Relaxed surfaces of ZrLa23 (P63/mcm)

Miller indices refer to the conventional cell with roughly a = 13.0 Å, c = 12.0 Å. A slab's termination, or an adsorbate's site, needn't be the most stable one. Unless it was free, the lattice is the bulk crystal's, which may come from another functional.

A (0001) slab (46 La and 2 Zr atoms), relaxed in r2SCAN with the first 24 atoms held:
48
Lattice="13.0117 0 0 -6.5059 11.2685 0 0 0 24.6054" pbc="T T F"
La 4.421 0 10.808
La 11.025 0 10.808
La 0.993 1.72 10.808
La 7.621 1.84 10.808
La 4.289 3.749 10.808
La -2.21 3.828 10.808
La 1.102 5.589 10.808
La 7.608 5.679 10.808
La 4.295 7.44 10.808
La -2.217 7.52 10.808
La 1.115 9.428 10.808
La -5.513 9.548 10.808
Zr 0 0 13.797
La 6.506 0 13.797
La 3.132 1.808 13.797
La 9.88 1.808 13.797
La 0 3.617 13.797
La 6.506 3.756 13.797
La -3.253 5.634 13.797
La 3.253 5.634 13.797
La 0 7.512 13.797
La 6.506 7.652 13.797
La -3.374 9.46 13.797
La 3.374 9.46 13.797
La 6.474 0 7.906
La 3.099 1.795 7.946
La 9.908 1.786 7.946
La 0.005 3.581 7.946
La -3.237 5.606 7.906
La 3.269 5.662 7.906
La 6.511 7.688 7.946
La -3.407 9.474 7.946
La 3.402 9.482 7.946
La 6.506 3.756 7.989
La 0 7.512 7.989
Zr 0 0 8.188
La 2.06 0 16.54
La -1.03 1.784 16.54
La 5.476 9.484 16.54
La 8.652 0 16.632
La 5.399 1.883 16.619
La 8.682 3.734 16.619
La 2.18 3.776 16.632
La -1.069 5.617 16.619
La 5.437 5.652 16.619
La -4.326 7.493 16.632
La 2.176 7.534 16.619
La -1.107 9.386 16.619

A (11-21) slab (92 La and 4 Zr atoms), relaxed in r2SCAN with the first 48 atoms held:
96
Lattice="17.6692 0 0 3.2962 17.359 0 0 0 25.286" pbc="T T F"
La 14.02 1.949 10.72
La 11.668 4.794 10.715
La 6.886 10.569 10.715
La 4.53 13.41 10.72
La 9.229 7.641 10.831
La 19.675 16.291 10.917
La 12.878 8.315 11.127
La 10.572 11.101 11.127
La 8.835 2.438 11.233
La 6.439 5.331 11.233
La 15.274 5.331 11.233
La 4.044 8.225 11.233
La 19.228 11.225 11.233
La 8.087 14.011 11.233
Zr 16.922 14.011 11.233
La 14.615 16.797 11.233
La 17.669 2.348 11.34
La 5.603 16.921 11.34
La 14.169 11.731 11.55
La 3.65 3.022 11.636
La 16.528 8.714 11.746
La 11.644 14.612 11.746
La 5.992 0.094 11.752
La 1.21 5.869 11.752
La 19.675 14.057 13.534
La 17.481 16.707 13.534
La 11.677 2.295 13.63
La 9.224 5.248 13.641
La 6.877 8.083 13.641
La 4.433 11.044 13.63
La 16.922 11.663 13.984
La 14.615 14.449 13.984
Zr 0 0 14.091
La 8.835 0 14.091
La 15.363 2.786 14.091
La 12.878 5.786 14.091
La 1.648 8.679 14.091
La 10.483 8.679 14.091
La 8.087 11.573 14.091
La 5.603 14.573 14.091
La 6.35 2.91 14.197
La 4.044 5.696 14.197
La 14.089 9.276 14.54
La 11.741 12.111 14.54
La 3.485 0.652 14.647
La 1.29 3.302 14.647
La 16.532 6.315 14.551
La 9.288 15.064 14.551
La 11.737 7.435 7.941
La 9.494 10.144 7.941
La 16.469 1.419 8.014
La 14.039 4.402 7.987
La 6.944 12.972 7.987
La 4.466 15.916 8.014
La 2.305 1.908 8.496
La 11.216 1.953 8.507
La 15.204 7.874 8.518
La 4.011 10.655 8.507
La 10.572 13.468 8.518
La 17.638 4.813 8.592
La 8.889 4.933 8.559
La 6.505 7.812 8.559
La 8.018 16.43 8.592
Zr 12.838 10.63 8.738
La 19.245 13.649 8.688
La 17 16.36 8.688
La 6.032 2.567 8.86
La 3.647 5.448 8.86
La 18.934 8.355 8.911
La 11.74 17.043 8.911
La 16.403 11.351 8.953
La 14.212 13.997 8.953
La 19.738 11.519 16.317
La 14.999 17.243 16.317
La 9.316 2.695 16.456
Zr 3.999 3.311 16.48
La 4.385 8.65 16.456
La 17.311 14.333 16.485
La 15.453 0.497 16.684
La 6.638 5.496 16.669
La 16.936 9.115 16.687
La 12.115 14.938 16.687
La 3.371 15.089 16.684
La 6.25 0.615 16.827
La 12.948 3.424 16.833
La 1.77 6.025 16.827
La 10.483 6.236 16.79
La 8.082 9.136 16.79
La 14.547 12.045 16.79
La 5.779 12.082 16.833
La 1.319 1.092 17.265
La 11.677 9.668 17.306
La 16.435 3.919 17.413
La 14.059 6.808 17.35
La 9.311 12.542 17.35
La 6.916 15.416 17.413

A (11-20) slab (92 La and 4 Zr atoms), relaxed in r2SCAN with the first 36 atoms held:
96
Lattice="11.9538 0 0 0 22.537 0 0 0 27.78" pbc="T T F"
La 0 0 12.339
La 5.977 0 12.339
La 0 3.756 12.339
La 5.977 3.756 12.339
La 0 7.652 12.339
La 5.977 7.652 12.339
Zr 0 11.269 12.339
Zr 5.977 11.269 12.339
La 0 14.885 12.339
La 5.977 14.885 12.339
La 0 18.781 12.339
La 5.977 18.781 12.339
La 8.965 9.548 13.333
La 8.965 12.989 13.333
La 8.965 5.679 13.441
La 8.965 16.858 13.441
La 8.965 1.84 13.454
La 8.965 20.697 13.454
La 2.988 11.269 14.326
La 2.988 0 14.424
La 2.988 7.44 14.55
La 2.988 15.097 14.55
La 2.988 3.749 14.556
La 2.988 18.788 14.556
La 0 9.46 15.471
La 5.977 9.46 15.471
La 0 13.077 15.471
La 5.977 13.077 15.471
La 0 5.634 15.592
La 5.977 5.634 15.592
La 0 16.903 15.592
La 5.977 16.903 15.592
La 0 1.808 15.713
La 5.977 1.808 15.713
La 0 20.729 15.713
La 5.977 20.729 15.713
La 2.988 0 8.14
La 2.988 3.8 8.146
La 2.988 11.269 8.1
La 2.988 18.737 8.146
La 2.988 7.499 8.254
La 2.988 15.038 8.254
La 5.983 1.899 9.186
La 11.947 1.899 9.186
La 6.026 5.621 9.179
La 11.905 5.621 9.179
La 6.026 16.916 9.179
La 11.905 16.916 9.179
La 5.983 20.638 9.186
La 11.947 20.638 9.186
La 0.017 9.515 9.341
La 5.96 9.515 9.341
La 0.017 13.022 9.341
La 5.96 13.022 9.341
La 8.965 0 10.333
La 8.965 3.742 10.331
La 8.965 7.492 10.27
La 8.965 15.045 10.27
La 8.965 18.795 10.331
La 8.965 11.269 10.421
La 2.988 1.887 11.259
La 2.988 5.65 11.264
La 2.988 16.887 11.264
La 2.988 20.65 11.259
La 2.988 9.532 11.365
La 2.988 13.005 11.365
La 8.965 0 16.627
La 8.965 7.526 16.561
La 8.965 15.011 16.561
La 8.965 3.772 16.679
La 8.965 18.765 16.679
La 8.965 11.269 16.756
La 2.988 9.385 17.56
La 2.988 13.152 17.56
La 2.988 5.564 17.653
La 2.988 16.973 17.653
La 2.988 1.702 17.771
La 2.988 20.835 17.771
Zr 6.193 0 18.472
Zr 11.738 0 18.472
La 5.987 7.546 18.657
La 11.944 7.546 18.657
La 5.987 14.991 18.657
La 11.944 14.991 18.657
La 0.053 3.554 18.789
La 5.924 3.554 18.789
La 0.087 11.269 18.795
La 5.89 11.269 18.795
La 0.053 18.983 18.789
La 5.924 18.983 18.789
La 8.965 1.608 19.703
La 8.965 5.785 19.671
La 8.965 9.216 19.74
La 8.965 13.321 19.74
La 8.965 16.752 19.671
La 8.965 20.929 19.703

A (10-10) slab (46 La and 2 Zr atoms), relaxed in r2SCAN with the first 16 atoms held:
48
Lattice="11.9538 0 0 0 13.0117 0 0 0 25.1323" pbc="T T F"
La 2.988 0.993 11.381
La 8.965 12.018 11.381
La 0 3.132 11.469
La 5.977 3.132 11.469
La 8.965 5.391 11.501
La 2.988 7.621 11.501
La 0 9.88 11.469
La 5.977 9.88 11.469
La 0 0 13.277
La 5.977 0 13.277
La 2.988 4.289 13.409
La 0 6.506 13.417
La 5.977 6.506 13.417
La 8.965 8.722 13.409
La 8.965 2.21 13.489
La 2.988 10.801 13.489
La 2.988 0.465 7.854
La 6.02 2.779 7.943
La 11.911 2.779 7.943
La 8.965 5.333 7.852
La 2.988 7.678 7.852
La 0.043 10.233 7.943
La 5.934 10.233 7.943
La 8.965 12.547 7.854
La 2.988 4.297 9.571
La 8.965 8.715 9.571
La 0 6.506 9.664
La 5.977 6.506 9.664
Zr 0 0 9.856
Zr 5.977 0 9.856
La 8.965 2.001 9.898
La 2.988 11.011 9.898
La 2.988 1.06 15.127
La 8.965 11.951 15.127
La 5.984 3.282 15.162
La 11.947 3.282 15.162
La 8.965 5.457 15.21
La 2.988 7.555 15.21
La 0.007 9.73 15.162
La 5.97 9.73 15.162
La 0 0 16.978
La 5.977 0 16.978
La 0 6.506 17.053
La 5.977 6.506 17.053
La 8.965 2.568 17.197
La 2.988 3.895 17.172
La 8.965 9.117 17.172
La 2.988 10.444 17.197
